Relaxed surfaces of NdMgGa (P-62m)

Miller indices refer to the conventional cell with roughly a = 7.4 Å, c = 4.5 Å. A slab's termination, or an adsorbate's site, needn't be the most stable one. Unless it was free, the lattice is the bulk crystal's, which may come from another functional.

A (0001) slab (6 Ga, 6 Mg and 6 Nd atoms), relaxed in r2SCAN with the first 9 atoms held:
18
Lattice="7.4534 0 0 -3.7267 6.4549 0 0 0 22.3158" pbc="T T F"
Ga 0 0 6.535
Nd 3.087 0 6.682
Nd -1.543 2.673 6.682
Nd 2.183 3.782 6.682
Mg 5.649 0 8.775
Mg 0.902 1.563 8.775
Ga 3.727 2.152 8.775
Ga 0 4.303 8.775
Mg -2.824 4.892 8.775
Ga 0 0 11.055
Nd 3.11 0 11.092
Nd -1.555 2.694 11.092
Nd 2.172 3.761 11.092
Ga 3.727 2.152 13.038
Ga 0 4.303 13.038
Mg 5.55 0 13.24
Mg 0.952 1.649 13.24
Mg -2.775 4.806 13.24

A (0001) slab (6 Ga, 6 Mg and 6 Nd atoms), relaxed in r2SCAN with the first 9 atoms held:
18
Lattice="7.4534 0 0 -3.7267 6.4549 0 0 0 22.3158" pbc="T T F"
Mg 5.553 0 6.622
Mg 0.95 1.646 6.622
Mg -2.777 4.809 6.622
Ga 3.727 2.152 6.814
Ga 0 4.303 6.814
Ga 0 0 8.775
Nd 3.153 0 8.775
Nd -1.576 2.73 8.775
Nd 2.15 3.725 8.775
Mg 5.656 0 11.06
Mg 0.899 1.557 11.06
Ga 3.727 2.152 11.137
Ga 0 4.303 11.137
Mg -2.828 4.898 11.06
Nd 3.081 0 13.176
Nd -1.541 2.669 13.176
Nd 2.186 3.786 13.176
Ga 0 0 13.307

A (0001) slab with Cl added as an adsorbate (1 Cl, 6 Ga, 6 Mg and 6 Nd atoms), relaxed in r2SCAN with the first 9 atoms held:
19
Lattice="7.4534 0 0 -3.7267 6.4549 0 0 0 22.3158" pbc="T T F"
Mg 5.553 0 6.622
Mg 0.95 1.646 6.622
Mg -2.777 4.809 6.622
Ga 3.727 2.152 6.814
Ga 0 4.303 6.814
Ga 0 0 8.775
Nd 3.153 0 8.775
Nd -1.576 2.73 8.775
Nd 2.15 3.725 8.775
Mg 0.897 1.577 11.05
Mg -2.809 4.89 11.05
Mg 1.912 6.443 11.05
Ga 3.727 2.152 11.107
Ga 0 4.303 11.156
Ga 0 0 13.211
Nd 3.064 0.052 13.204
Nd 5.876 2.627 13.204
Nd 2.24 3.775 13.204
Cl 3.727 2.152 15.102

A (0001) slab with Cl added as an adsorbate (1 Cl, 6 Ga, 6 Mg and 6 Nd atoms), relaxed in r2SCAN with the first 9 atoms held:
19
Lattice="7.4534 0 0 -3.7267 6.4549 0 0 0 22.3158" pbc="T T F"
Ga 0 0 6.535
Nd 3.087 0 6.682
Nd -1.543 2.673 6.682
Nd 2.183 3.782 6.682
Mg 5.649 0 8.775
Mg 0.902 1.563 8.775
Ga 3.727 2.152 8.775
Ga 0 4.303 8.775
Mg -2.824 4.892 8.775
Ga 0 0 11.082
Nd 3.133 0 11.118
Nd -1.566 2.713 11.117
Nd 2.16 3.741 11.118
Ga 3.727 2.15 13.064
Ga 0.001 4.302 13.064
Mg 0.95 1.644 13.35
Mg -2.775 4.806 13.349
Mg 1.828 6.454 13.35
Cl -3.725 6.451 15.021
